Relaxed structures: P6/mmm LaGa2(10-12) on Cm B4C(010)

2 cells of LaGa2(10-12) on 2 of B4C(010), with [1-210] along [100]; the film is strained by +4.9% and −0.6% in the plane and −1.5% along its normal. The learned potential PET-MAD placed the film on the substrate, for up to three pairs of terminations. DFT then relaxed up to 6 Å on each side of the interface, with the rest of the substrate held and the rest of the film rigid, and the same atoms of each slab alone.

The interface (144 B, 36 C, 28 Ga and 14 La atoms), relaxed in r2SCAN+rVV10:
222
Lattice="-4.2107 7.6664 0 -5.8719 -7.6664 0 0 0 43.2" pbc="T T F"
B -6.504 -1.964 7.043
B -5.673 5.702 7.043
B -7.909 -2.794 7.05
B -2.868 -2.794 7.05
B -6.505 -3.498 7.577
B -7.902 -1.258 7.586
B -2.861 -1.258 7.586
B -5.674 4.168 7.577
B -6.783 1.477 8.104
B -1.742 1.477 8.104
B -6.355 -0.844 8.338
B -1.313 -0.844 8.338
B -5.41 -2.394 8.363
C -3.813 -2.364 8.383
B -7.187 3.764 8.353
B -2.145 3.764 8.353
B -4.579 5.272 8.363
C -2.983 5.303 8.383
C -5.774 0.559 8.465
C -0.733 0.559 8.465
C -7.809 2.388 8.456
C -2.768 2.388 8.456
B -6.448 -3.657 9.299
B -7.942 -1.081 9.296
B -2.9 -1.081 9.296
B -5.618 4.009 9.299
B -5.831 -6.647 9.713
B -5 1.019 9.713
B -8.55 1.908 9.721
B -3.508 1.908 9.721
B -7.953 -2.82 9.802
B -2.912 -2.82 9.802
B -6.437 -1.906 9.786
B -5.606 5.761 9.786
B -5.835 -4.943 10.27
B -8.56 0.198 10.263
B -3.519 0.198 10.263
B -5.004 2.723 10.27
B -4.301 -4.74 11.156
C -3.617 -3.285 11.162
B -4.697 -2.349 11.206
C -5.771 -1.406 11.156
B -5.045 0.007 11.159
B -0.004 0.007 11.159
B -7.541 1.414 11.162
B -2.5 1.414 11.162
C -5.901 1.499 11.168
C -0.86 1.499 11.168
B -3.47 2.926 11.156
C -2.786 4.381 11.162
B -3.866 5.317 11.206
C -4.94 6.261 11.156
B -5.842 -4.933 12.06
B -8.553 0.189 12.068
B -3.511 0.189 12.068
B -5.011 2.734 12.06
B -7.939 -2.817 12.519
B -2.897 -2.817 12.519
B -6.441 -1.911 12.533
B -5.611 5.756 12.533
B -5.833 -6.65 12.596
B -5.003 1.016 12.596
B -8.547 1.923 12.582
B -3.506 1.923 12.582
B -6.447 -3.645 13.047
B -5.617 4.022 13.047
B -7.947 -1.1 13.055
B -2.906 -1.1 13.055
B -2.936 -3.835 13.955
B -5.445 -2.415 13.955
C -3.792 -2.328 13.955
B -6.409 -0.895 13.955
B -1.368 -0.895 13.955
C -5.735 0.557 13.955
C -0.693 0.557 13.955
B -6.824 1.486 13.955
B -1.782 1.486 13.955
C -7.887 2.435 13.955
C -2.846 2.435 13.955
B -2.106 3.832 13.955
B -4.614 5.252 13.955
C -2.962 5.339 13.955
B -6.447 -3.645 14.864
B -7.947 -1.1 14.855
B -2.906 -1.1 14.855
B -5.617 4.022 14.864
B -5.833 -6.65 15.315
B -5.003 1.016 15.315
B -8.547 1.923 15.328
B -3.506 1.923 15.328
B -7.939 -2.817 15.392
B -2.897 -2.817 15.392
B -6.441 -1.911 15.378
B -5.611 5.756 15.378
B -8.553 0.189 15.842
B -3.511 0.189 15.842
B -5.842 -4.933 15.851
B -5.011 2.734 15.851
B -4.304 -4.728 16.751
C -3.629 -3.277 16.751
B -4.718 -2.347 16.751
C -5.782 -1.398 16.751
B -5.042 -0.002 16.751
B 0 -0.002 16.751
B -7.55 1.418 16.751
B -2.509 1.418 16.751
C -5.897 1.506 16.751
C -0.856 1.506 16.751
B -3.473 2.938 16.751
C -2.799 4.39 16.751
B -3.888 5.319 16.751
C -4.951 6.268 16.751
B -5.842 -4.933 17.651
B -8.553 0.189 17.66
B -3.511 0.189 17.66
B -5.011 2.734 17.651
B -7.939 -2.817 18.11
B -2.897 -2.817 18.11
B -6.441 -1.911 18.124
B -5.611 5.756 18.124
B -5.833 -6.65 18.188
B -5.003 1.016 18.188
B -8.547 1.923 18.174
B -3.506 1.923 18.174
B -6.447 -3.645 18.638
B -7.947 -1.1 18.647
B -2.906 -1.1 18.647
B -5.617 4.022 18.638
B -2.933 -3.826 19.549
B -5.446 -2.421 19.539
C -3.788 -2.327 19.548
B -6.414 -0.904 19.543
C -5.745 0.55 19.519
B -6.83 1.485 19.515
C -7.889 2.441 19.542
B -2.119 3.835 19.548
C -2.967 5.339 19.546
B -1.358 -0.897 19.56
C -0.694 0.559 19.558
B -1.788 1.487 19.553
C -2.851 2.438 19.562
B -4.608 5.258 19.558
B -6.468 -3.65 20.434
B -2.89 -1.097 20.442
B -7.949 -1.109 20.457
B -5.609 4.029 20.455
B -5.844 -6.66 20.924
B -6.444 -1.948 20.944
B -5.014 0.999 20.864
B -8.569 1.939 20.898
B -3.513 1.938 20.945
B -7.966 -2.82 20.997
B -2.872 -2.807 20.988
B -5.587 5.764 21.012
B -5.857 -4.923 21.419
B -8.567 0.193 21.448
B -3.535 0.19 21.391
B -5.023 2.723 21.419
C -5.931 1.45 22.221
B -4.293 -4.668 22.305
C -3.544 -3.256 22.344
C -5.783 -1.514 22.299
B -5.095 -0.101 22.279
B -7.558 1.442 22.264
B -2.546 1.426 22.403
C -0.849 1.524 22.383
C -2.781 4.414 22.412
B -5.864 -7.657 22.45
B -4.644 -2.357 22.458
B -3.521 2.958 22.457
B -3.893 5.319 22.541
C -4.987 6.265 22.484
B -5.826 -4.868 23.199
B -3.581 0.166 23.155
B -5.152 2.608 23.19
B -8.477 0.348 23.274
Ga -6.855 -2.725 23.674
B -5.149 0.9 23.674
Ga -2.448 -1.434 23.831
B -3.691 1.798 23.844
B -8.458 2.036 23.759
B -5.776 -6.525 23.855
Ga -6.787 3.521 24.137
Ga -6.877 -0.068 24.781
La -3.746 6.455 25.34
La -1.617 2.572 25.416
Ga -4.475 1.32 25.9
Ga -2.6 -2.637 26.126
Ga -2.715 -0.289 26.883
Ga -4.87 3.588 26.925
La -7.742 2.13 27.114
La -5.675 -1.679 27.201
Ga -0.634 0.669 27.873
Ga -2.744 4.496 27.855
Ga -6.577 -4.58 28.453
Ga -8.774 -0.781 28.571
La -3.78 1.628 29.115
La -5.862 5.485 29.143
Ga -4.679 -3.675 29.775
Ga -6.785 0.158 29.775
Ga -4.762 -1.276 30.405
Ga -6.868 2.558 30.405
La -5.665 -6.562 31.03
La -7.771 -2.729 31.03
Ga -2.733 -0.275 31.552
Ga -4.839 3.558 31.552
Ga -2.99 2.045 32.456
Ga -5.095 5.878 32.456
La -3.773 -3.209 32.775
La -5.878 0.624 32.775
Ga -6.745 -4.644 33.474
Ga -8.851 -0.811 33.474
Ga -4.708 -6.078 34.172
Ga -6.813 -2.245 34.172
La -1.839 0.205 34.767
La -3.945 4.038 34.767
Ga -4.761 -1.263 35.485
Ga -6.866 2.571 35.485
Ga -2.512 -2.584 35.697
Ga -4.617 1.249 35.697
La -5.515 -4.076 36.291
La -7.62 -0.242 36.291

The slab of Cm B4C(010) alone (144 B and 36 C atoms), relaxed in r2SCAN+rVV10:
180
Lattice="-4.2107 7.6664 0 -5.8719 -7.6664 0 0 0 30.24" pbc="T T F"
B -7.909 -2.794 6.815
B -2.868 -2.794 6.815
B -6.504 -1.964 6.808
B -5.673 5.702 6.808
B -6.505 -3.498 7.342
B -5.674 4.168 7.342
B -7.902 -1.258 7.351
B -2.861 -1.258 7.351
B -6.783 1.477 7.869
B -1.742 1.477 7.869
B -5.41 -2.394 8.128
C -3.813 -2.364 8.148
B -6.355 -0.844 8.103
B -1.313 -0.844 8.103
B -7.187 3.764 8.118
B -2.145 3.764 8.118
B -4.579 5.272 8.128
C -2.983 5.303 8.148
C -5.774 0.559 8.23
C -0.733 0.559 8.23
C -7.809 2.388 8.222
C -2.768 2.388 8.222
B -6.448 -3.657 9.064
B -7.942 -1.081 9.061
B -2.9 -1.081 9.061
B -5.618 4.009 9.064
B -5.831 -6.647 9.478
B -5 1.019 9.478
B -8.55 1.908 9.486
B -3.508 1.908 9.486
B -7.953 -2.82 9.567
B -2.912 -2.82 9.567
B -6.437 -1.906 9.551
B -5.606 5.761 9.551
B -5.835 -4.943 10.036
B -8.56 0.198 10.028
B -3.519 0.198 10.028
B -5.004 2.723 10.036
B -4.301 -4.74 10.921
C -3.617 -3.285 10.928
C -5.771 -1.406 10.921
B -5.045 0.007 10.925
B -0.004 0.007 10.925
B -7.541 1.414 10.927
B -2.5 1.414 10.927
C -5.901 1.499 10.933
C -0.86 1.499 10.933
B -3.47 2.926 10.921
C -2.786 4.381 10.928
C -4.94 6.261 10.921
B -4.697 -2.349 10.972
B -3.866 5.317 10.972
B -5.842 -4.933 11.825
B -8.553 0.189 11.833
B -3.511 0.189 11.833
B -5.011 2.734 11.825
B -7.939 -2.817 12.284
B -2.897 -2.817 12.284
B -6.441 -1.911 12.298
B -8.547 1.923 12.347
B -3.506 1.923 12.347
B -5.611 5.756 12.298
B -5.833 -6.65 12.361
B -5.003 1.016 12.361
B -6.447 -3.645 12.812
B -7.947 -1.1 12.82
B -2.906 -1.1 12.82
B -5.617 4.022 12.812
B -2.936 -3.835 13.721
B -5.445 -2.415 13.721
C -3.792 -2.328 13.721
B -6.409 -0.895 13.721
B -1.368 -0.895 13.721
C -5.735 0.557 13.721
C -0.693 0.557 13.721
B -6.824 1.486 13.721
B -1.782 1.486 13.721
C -7.887 2.435 13.721
C -2.846 2.435 13.721
B -2.106 3.832 13.721
B -4.614 5.252 13.721
C -2.962 5.339 13.721
B -6.447 -3.645 14.629
B -7.947 -1.1 14.621
B -2.906 -1.1 14.621
B -5.617 4.022 14.629
B -5.833 -6.65 15.08
B -6.441 -1.911 15.143
B -5.003 1.016 15.08
B -8.547 1.923 15.094
B -3.506 1.923 15.094
B -5.611 5.756 15.143
B -7.939 -2.817 15.157
B -2.897 -2.817 15.157
B -5.842 -4.933 15.616
B -8.553 0.189 15.608
B -3.511 0.189 15.608
B -5.011 2.734 15.616
B -4.304 -4.728 16.516
C -3.629 -3.277 16.516
B -4.718 -2.347 16.516
C -5.782 -1.398 16.516
B -5.042 -0.002 16.516
B 0 -0.002 16.516
B -7.55 1.418 16.516
B -2.509 1.418 16.516
C -5.897 1.506 16.516
C -0.856 1.506 16.516
B -3.473 2.938 16.516
C -2.799 4.39 16.516
B -3.888 5.319 16.516
C -4.951 6.268 16.516
B -5.842 -4.933 17.416
B -8.553 0.189 17.425
B -3.511 0.189 17.425
B -5.011 2.734 17.416
B -7.939 -2.817 17.876
B -2.897 -2.817 17.876
B -6.441 -1.911 17.89
B -8.547 1.923 17.939
B -3.506 1.923 17.939
B -5.611 5.756 17.89
B -5.833 -6.65 17.953
B -5.003 1.016 17.953
B -6.447 -3.645 18.403
B -7.947 -1.1 18.412
B -2.906 -1.1 18.412
B -5.617 4.022 18.403
B -7.979 -3.821 19.319
B -2.938 -3.821 19.319
B -5.442 -2.416 19.319
C -3.794 -2.323 19.309
B -6.411 -0.907 19.319
B -1.37 -0.907 19.319
C -5.735 0.553 19.311
C -0.694 0.553 19.311
B -6.827 1.485 19.296
B -1.786 1.485 19.296
C -7.886 2.442 19.313
C -2.845 2.442 19.313
B -4.611 5.25 19.319
C -2.963 5.344 19.309
B -6.452 -3.634 20.209
B -7.942 -1.122 20.2
B -2.901 -1.122 20.2
B -5.622 4.033 20.209
B -5.839 -6.669 20.665
B -5.008 0.998 20.665
B -8.532 1.921 20.682
B -3.491 1.921 20.682
B -7.946 -2.816 20.786
B -2.905 -2.816 20.786
B -6.436 -1.929 20.771
B -5.605 5.738 20.771
B -5.856 -4.919 21.194
B -8.536 0.175 21.169
B -3.494 0.174 21.169
B -5.026 2.748 21.194
C -5.91 1.471 22.05
C -0.869 1.471 22.05
B -4.245 -4.671 22.134
C -3.668 -3.264 22.056
C -5.758 -1.465 22.091
B -5.072 -0.131 22.105
B -7.519 1.409 22.065
B -2.478 1.41 22.065
B -3.415 2.995 22.134
C -2.837 4.403 22.056
C -4.927 6.202 22.091
B -4.241 7.535 22.105
B -4.685 -2.344 22.429
B -3.854 5.322 22.429
B -5.787 -5.103 22.911
B -8.59 0.272 22.907
B -3.549 0.272 22.907
B -4.957 2.564 22.911
B -5.793 -6.642 23.373
B -4.962 1.024 23.373
B -8.598 1.818 23.389
B -3.557 1.818 23.389

The strained slab of P6/mmm LaGa2(10-12) alone (28 Ga and 14 La atoms), relaxed in r2SCAN+rVV10:
42
Lattice="-4.2107 7.6664 0 -5.8719 -7.6664 0 0 0 25.6" pbc="T T F"
Ga -4.814 -5.809 6.901
Ga -6.92 -1.976 6.902
Ga -4.785 -3.344 7.427
Ga -6.89 0.489 7.426
La -1.71 2.873 7.558
La -3.816 6.706 7.558
Ga -2.623 -2.285 8.395
Ga -4.728 1.548 8.395
Ga -2.624 0.106 9.03
Ga -4.729 3.939 9.03
La -5.459 -1.254 9.623
La -7.564 2.579 9.623
Ga -6.324 -6.555 9.922
Ga -8.429 -2.722 9.922
Ga -6.567 -4.232 10.877
Ga -8.673 -0.4 10.879
La -1.486 -1.768 11.399
La -3.591 2.065 11.399
Ga -4.54 -3.26 12.066
Ga -6.646 0.573 12.066
Ga -4.623 -0.86 12.696
Ga -6.729 2.973 12.696
La -5.526 -6.147 13.321
La -7.632 -2.314 13.321
Ga -2.594 0.14 13.844
Ga -4.7 3.973 13.844
Ga -2.851 2.46 14.747
Ga -4.956 6.293 14.747
La -3.634 -2.794 15.066
La -5.739 1.039 15.066
Ga -6.606 -4.229 15.765
Ga -8.711 -0.395 15.765
Ga -4.569 -5.663 16.463
Ga -6.674 -1.83 16.463
La -1.7 0.62 17.058
La -3.805 4.453 17.058
Ga -4.622 -0.847 17.776
Ga -6.727 2.986 17.776
Ga -2.373 -2.169 17.988
Ga -4.478 1.665 17.988
La -5.376 -3.661 18.582
La -7.481 0.173 18.582

The interface (144 B, 36 C, 28 Ga and 14 La atoms), relaxed in r2SCAN+rVV10:
222
Lattice="-4.2107 7.6664 0 -5.8719 -7.6664 0 0 0 43.2" pbc="T T F"
B -7.909 -2.794 7.048
B -2.868 -2.794 7.048
B -6.504 -1.964 7.041
B -5.673 5.702 7.041
B -6.505 -3.498 7.575
B -7.902 -1.258 7.584
B -2.861 -1.258 7.584
B -5.674 4.168 7.575
B -6.783 1.477 8.102
B -1.742 1.477 8.102
B -6.355 -0.844 8.336
B -1.313 -0.844 8.336
B -5.41 -2.394 8.361
C -3.813 -2.364 8.381
B -7.187 3.764 8.351
B -2.145 3.764 8.351
B -4.579 5.272 8.361
C -2.983 5.303 8.381
C -5.774 0.559 8.463
C -0.733 0.559 8.463
C -7.809 2.388 8.455
C -2.768 2.388 8.455
B -6.448 -3.657 9.297
B -7.942 -1.081 9.294
B -2.9 -1.081 9.294
B -5.618 4.009 9.297
B -5.831 -6.647 9.711
B -5 1.019 9.711
B -8.55 1.908 9.719
B -3.508 1.908 9.719
B -7.953 -2.82 9.8
B -2.912 -2.82 9.8
B -6.437 -1.906 9.784
B -5.606 5.761 9.784
B -5.835 -4.943 10.269
B -8.56 0.198 10.261
B -3.519 0.198 10.261
B -5.004 2.723 10.269
B -4.301 -4.74 11.154
C -3.617 -3.285 11.161
B -4.697 -2.349 11.204
C -5.771 -1.406 11.154
B -5.045 0.007 11.158
B -0.004 0.007 11.158
B -7.541 1.414 11.16
B -2.5 1.414 11.16
C -5.901 1.499 11.166
C -0.86 1.499 11.166
B -3.47 2.926 11.154
C -2.786 4.381 11.161
B -3.866 5.317 11.204
C -4.94 6.261 11.154
B -5.842 -4.933 12.058
B -8.553 0.189 12.067
B -3.511 0.189 12.067
B -5.011 2.734 12.058
B -7.939 -2.817 12.517
B -2.897 -2.817 12.517
B -6.441 -1.911 12.531
B -5.611 5.756 12.531
B -5.833 -6.65 12.594
B -5.003 1.016 12.594
B -8.547 1.923 12.58
B -3.506 1.923 12.58
B -6.447 -3.645 13.045
B -5.617 4.022 13.045
B -7.947 -1.1 13.053
B -2.906 -1.1 13.053
B -2.936 -3.835 13.954
B -5.445 -2.415 13.954
C -3.792 -2.328 13.954
B -6.409 -0.895 13.954
B -1.368 -0.895 13.954
C -5.735 0.557 13.954
C -0.693 0.557 13.954
B -6.824 1.486 13.954
B -1.782 1.486 13.954
C -7.887 2.435 13.954
C -2.846 2.435 13.954
B -2.106 3.832 13.954
B -4.614 5.252 13.954
C -2.962 5.339 13.954
B -6.447 -3.645 14.862
B -7.947 -1.1 14.854
B -2.906 -1.1 14.854
B -5.617 4.022 14.862
B -5.833 -6.65 15.313
B -5.003 1.016 15.313
B -8.547 1.923 15.327
B -3.506 1.923 15.327
B -7.939 -2.817 15.39
B -2.897 -2.817 15.39
B -6.441 -1.911 15.376
B -5.611 5.756 15.376
B -5.842 -4.933 15.849
B -8.553 0.189 15.841
B -3.511 0.189 15.841
B -5.011 2.734 15.849
B -4.304 -4.728 16.749
C -3.629 -3.277 16.749
B -4.718 -2.347 16.749
C -5.782 -1.398 16.749
B -5.042 -0.002 16.749
B 0 -0.002 16.749
B -7.55 1.418 16.749
B -2.509 1.418 16.749
C -5.897 1.506 16.749
C -0.856 1.506 16.749
B -3.473 2.938 16.749
C -2.799 4.39 16.749
B -3.888 5.319 16.749
C -4.951 6.268 16.749
B -5.842 -4.933 17.649
B -5.011 2.734 17.649
B -8.553 0.189 17.658
B -3.511 0.189 17.658
B -7.939 -2.817 18.109
B -2.897 -2.817 18.109
B -6.441 -1.911 18.123
B -5.611 5.756 18.123
B -5.833 -6.65 18.186
B -5.003 1.016 18.186
B -8.547 1.923 18.172
B -3.506 1.923 18.172
B -6.447 -3.645 18.636
B -7.947 -1.1 18.645
B -2.906 -1.1 18.645
B -5.617 4.022 18.636
B -2.943 -3.834 19.538
C -3.793 -2.318 19.538
B -6.404 -0.892 19.542
C -0.701 0.553 19.53
B -1.791 1.487 19.521
C -2.845 2.449 19.532
B -4.612 5.246 19.541
C -2.967 5.341 19.535
B -7.976 -3.82 19.552
B -5.447 -2.412 19.554
B -1.366 -0.908 19.552
C -5.73 0.566 19.555
B -6.825 1.49 19.555
C -7.896 2.435 19.562
B -7.94 -1.087 20.424
B -5.635 4.014 20.443
B -6.467 -3.631 20.48
B -2.881 -1.102 20.453
B -5.837 -6.668 20.879
B -4.988 1.03 20.912
B -8.547 1.923 20.945
B -3.498 1.958 20.901
B -7.975 -2.762 20.994
B -2.929 -2.83 20.975
B -6.442 -1.882 20.991
B -5.578 5.699 20.992
B -8.554 0.183 21.39
B -3.477 0.207 21.419
B -5.863 -4.941 21.462
B -5.018 2.76 21.451
C -3.74 -3.308 22.239
C -5.754 -1.346 22.314
B -2.478 1.462 22.262
C -0.864 1.456 22.255
B -3.476 3.052 22.314
C -2.946 4.546 22.264
C -4.818 6.107 22.298
B -4.238 7.559 22.266
B -4.327 -4.74 22.433
B -4.769 -2.349 22.443
B -4.97 0.011 22.359
B -7.542 1.395 22.39
C -5.851 1.51 22.377
B -5.921 -5.064 23.242
B -8.68 0.138 23.163
B -3.401 0.249 23.217
B -3.637 5.559 23.154
B -4.958 2.726 23.262
B -5.911 -6.736 23.682
B -3.343 1.962 23.717
B -4.841 1.084 23.829
B -8.575 1.782 23.842
La -2.261 -2.639 24.042
La -6.608 -0.701 24.529
Ga -7.411 -4.755 24.76
Ga -3.739 6.148 25.252
Ga -5.804 -6.759 25.9
La -2.794 -0.022 25.958
La -4.601 3.143 25.994
Ga -7.769 2.122 26.146
Ga -7.821 -2.898 26.387
Ga -5.532 -1.901 27.066
Ga -3.45 -3.251 27.21
Ga -5.806 0.562 27.493
La -6.409 -4.746 28.119
La -8.658 -0.715 28.166
Ga -3.697 1.524 28.632
Ga -5.792 5.338 28.608
Ga -3.649 3.975 29.151
Ga -1.669 0.084 29.287
La -4.638 -1.34 29.971
La -6.744 2.494 29.971
Ga -5.541 -6.628 30.597
Ga -7.646 -2.794 30.597
Ga -5.624 -4.228 31.228
Ga -7.729 -0.395 31.228
La -2.776 1.97 31.812
La -4.882 5.804 31.812
Ga -3.604 -3.227 32.445
Ga -5.709 0.606 32.445
Ga -3.816 -0.885 33.369
Ga -5.922 2.948 33.369
La -6.76 -2.346 33.611
La -8.865 1.487 33.611
Ga -1.598 0.128 34.187
Ga -3.703 3.961 34.187
Ga -1.609 2.546 34.787
Ga -3.714 6.379 34.787
La -2.542 -2.646 35.613
La -4.648 1.187 35.613
Ga -5.295 -4.072 35.751
Ga -7.401 -0.239 35.751
Ga -5.283 -1.604 36.275
Ga -7.388 2.229 36.275

The strained slab of P6/mmm LaGa2(10-12) alone (28 Ga and 14 La atoms), relaxed in r2SCAN+rVV10:
42
Lattice="-4.2107 7.6664 0 -5.8719 -7.6664 0 0 0 25.6" pbc="T T F"
La -4.552 -3.614 6.827
La -6.657 0.22 6.827
Ga -1.657 2.563 7.502
Ga -3.763 6.397 7.502
Ga -5.312 -6.435 7.744
Ga -7.418 -2.602 7.743
La -2.36 -0.241 8.466
La -4.465 3.592 8.466
Ga -5.34 -1.589 8.965
Ga -7.446 2.245 8.965
Ga -3.404 -3.069 9.793
Ga -5.507 0.765 9.791
La -6.34 -4.505 10.433
La -8.444 -0.671 10.434
Ga -3.407 1.704 10.861
Ga -5.511 5.537 10.859
Ga -1.49 0.233 11.651
Ga -3.596 4.066 11.652
La -4.494 -1.193 12.283
La -6.599 2.64 12.283
Ga -5.396 -6.481 12.91
Ga -7.502 -2.648 12.91
Ga -5.479 -4.081 13.54
Ga -7.585 -0.248 13.54
La -2.632 2.117 14.124
La -4.737 5.95 14.124
Ga -3.459 -3.08 14.757
Ga -5.565 0.753 14.757
Ga -3.672 -0.739 15.681
Ga -5.777 3.095 15.681
La -6.615 -2.199 15.923
La -8.721 1.634 15.923
Ga -1.454 0.274 16.499
Ga -3.559 4.107 16.499
Ga -7.336 -4.974 17.099
Ga -9.441 -1.141 17.099
La -2.398 -2.5 17.925
La -4.503 1.334 17.925
Ga -5.151 -3.926 18.063
Ga -7.256 -0.093 18.063
Ga -5.139 -1.458 18.588
Ga -7.244 2.375 18.588

The interface (144 B, 36 C, 28 Ga and 14 La atoms), relaxed in r2SCAN+rVV10:
222
Lattice="-4.2107 7.6664 0 -5.8719 -7.6664 0 0 0 43.2" pbc="T T F"
B -8.148 0.156 6.887
B -3.107 0.155 6.887
B -8.437 1.666 7.135
B -3.396 1.666 7.135
B -9.61 0.518 7.516
B -4.569 0.518 7.516
B -7.966 -1.323 7.629
B -2.925 -1.323 7.629
B -7.037 1.213 7.98
B -1.996 1.214 7.98
C -7.85 2.494 8.281
C -2.809 2.494 8.281
B -2.971 -3.769 8.436
C -3.822 -2.376 8.433
B -6.437 -1.01 8.425
B -1.396 -1.01 8.425
C -5.767 0.466 8.372
C -0.726 0.466 8.372
B -2.14 3.897 8.436
C -2.992 5.29 8.433
B -5.477 -2.452 8.545
B -4.647 5.214 8.545
B -6.482 -3.641 9.309
B -5.651 4.025 9.309
B -7.948 -1.131 9.381
B -2.907 -1.131 9.381
B -5.859 -6.654 9.73
B -5.028 1.012 9.73
B -8.519 1.953 9.72
B -3.478 1.953 9.72
B -7.951 -2.816 9.889
B -2.909 -2.816 9.889
B -6.482 -1.926 9.897
B -5.651 5.741 9.897
B -5.857 -4.936 10.251
B -8.549 0.205 10.267
B -3.508 0.205 10.267
B -5.026 2.73 10.251
B -5.878 -7.653 11.177
B -4.303 -4.74 11.173
C -3.639 -3.299 11.215
B -4.714 -2.356 11.217
C -5.764 -1.384 11.206
B -5.047 0.014 11.177
B -7.539 1.423 11.157
B -2.498 1.423 11.157
C -5.902 1.493 11.157
C -0.86 1.493 11.157
B -3.472 2.927 11.173
C -2.809 4.367 11.215
B -3.884 5.31 11.217
C -4.933 6.282 11.206
B -5.842 -4.933 12.075
B -8.553 0.189 12.084
B -3.511 0.189 12.084
B -5.011 2.734 12.075
B -7.939 -2.817 12.534
B -2.897 -2.817 12.534
B -6.441 -1.911 12.548
B -5.611 5.756 12.548
B -5.833 -6.65 12.611
B -5.003 1.016 12.611
B -8.547 1.923 12.598
B -3.506 1.923 12.598
B -6.447 -3.645 13.062
B -7.947 -1.1 13.071
B -2.906 -1.1 13.071
B -5.617 4.022 13.062
B -2.936 -3.835 13.971
B -5.445 -2.415 13.971
C -3.792 -2.328 13.971
B -6.409 -0.895 13.971
B -1.368 -0.895 13.971
C -5.735 0.557 13.971
C -0.693 0.557 13.971
B -6.824 1.486 13.971
B -1.782 1.486 13.971
C -7.887 2.435 13.971
C -2.846 2.435 13.971
B -2.106 3.832 13.971
B -4.614 5.252 13.971
C -2.962 5.339 13.971
B -6.447 -3.645 14.879
B -7.947 -1.1 14.871
B -2.906 -1.1 14.871
B -5.617 4.022 14.879
B -5.833 -6.65 15.33
B -5.003 1.016 15.33
B -8.547 1.923 15.344
B -3.506 1.923 15.344
B -7.939 -2.817 15.407
B -2.897 -2.817 15.407
B -6.441 -1.911 15.393
B -5.611 5.756 15.393
B -5.842 -4.933 15.866
B -8.553 0.189 15.858
B -3.511 0.189 15.858
B -5.011 2.734 15.866
B -4.304 -4.728 16.767
C -3.629 -3.277 16.767
B -4.718 -2.347 16.767
C -5.782 -1.398 16.767
B -5.042 -0.002 16.767
B 0 -0.002 16.767
B -7.55 1.418 16.767
B -2.509 1.418 16.767
C -5.897 1.506 16.767
C -0.856 1.506 16.767
B -3.473 2.938 16.767
C -2.799 4.39 16.767
B -3.888 5.319 16.767
C -4.951 6.268 16.767
B -5.842 -4.933 17.667
B -8.553 0.189 17.675
B -3.511 0.189 17.675
B -5.011 2.734 17.667
B -7.939 -2.817 18.126
B -2.897 -2.817 18.126
B -6.441 -1.911 18.14
B -5.611 5.756 18.14
B -5.833 -6.65 18.203
B -5.003 1.016 18.203
B -8.547 1.923 18.189
B -3.506 1.923 18.189
B -6.447 -3.645 18.654
B -7.947 -1.1 18.662
B -2.906 -1.1 18.662
B -5.617 4.022 18.654
C -5.766 0.541 19.511
C -0.709 0.534 19.517
B -6.851 1.482 19.537
B -1.788 1.47 19.522
C -2.82 2.447 19.524
C -7.873 2.474 19.515
B -7.977 -3.818 19.574
B -2.939 -3.806 19.584
B -5.446 -2.407 19.589
C -3.798 -2.325 19.594
B -6.423 -0.906 19.562
B -1.371 -0.911 19.576
B -4.613 5.253 19.588
C -2.967 5.333 19.581
B -6.453 -3.627 20.488
B -7.97 -1.117 20.466
B -2.908 -1.122 20.498
B -5.624 4.037 20.504
B -5.813 -6.636 20.809
B -4.974 0.999 20.795
B -8.554 1.921 20.821
B -3.502 1.892 20.842
B -6.453 -1.89 21.018
B -5.575 5.779 21.047
B -7.981 -2.822 21.059
B -2.939 -2.816 21.084
B -4.971 2.693 21.349
B -5.833 -4.961 21.38
B -8.565 0.2 21.366
B -3.537 0.168 21.422
B -7.536 1.377 22.117
B -5.138 0 22.167
B -2.506 1.379 22.216
C -5.885 1.461 22.234
B -5.871 -7.568 22.268
B -4.292 -4.887 22.329
C -0.863 1.47 22.253
B -3.441 2.841 22.281
C -2.863 4.334 22.392
C -4.841 6.38 22.44
C -3.745 -3.348 22.513
C -5.837 -1.359 22.471
B -5.209 -2.746 22.839
B -4.056 5.141 22.846
B -5.814 -5.146 23.135
B -4.902 2.481 23.093
B -2.521 -3.098 23.452
B -6.35 -3.671 23.735
B -6.648 -2.006 23.666
B -5.593 5.741 23.675
B -7.954 -3.032 23.9
B -5.27 3.971 23.922
La -3.952 -0.985 24.314
La -7.181 2.154 24.568
Ga -3.481 3.685 25.304
Ga -1.048 -0.07 25.481
Ga -5.607 5.065 25.915
La -6.463 -4.818 26.234
La -8.303 -1.183 26.216
Ga -3.253 1.357 26.311
Ga -5.532 0.36 26.877
Ga -3.531 -3.472 26.989
Ga -7.516 1.787 27.748
Ga -5.382 -1.977 27.779
La -4.61 3.253 28.327
La -2.453 -0.723 28.361
Ga -5.353 -6.862 28.786
Ga -7.472 -2.997 28.773
Ga -1.48 2.267 29.485
Ga -3.498 6.135 29.599
La -4.312 -3.941 30.19
La -6.418 -0.108 30.19
Ga -3.41 1.347 30.817
Ga -5.515 5.18 30.817
Ga -3.327 -1.053 31.447
Ga -5.432 2.78 31.447
La -0.302 0.415 32.031
La -2.408 4.249 32.031
Ga -5.347 -2.054 32.664
Ga -7.452 1.779 32.664
Ga -5.134 -4.396 33.588
Ga -7.24 -0.562 33.588
La -4.296 0.898 33.83
La -6.401 4.732 33.83
Ga -1.481 2.258 34.406
Ga -3.586 6.091 34.406
Ga -1.47 -0.16 35.006
Ga -3.576 3.674 35.006
La -6.408 -2.635 35.832
La -8.514 1.199 35.832
Ga -3.655 -1.208 35.97
Ga -5.761 2.625 35.97
Ga -3.668 -3.676 36.495
Ga -5.773 0.157 36.495
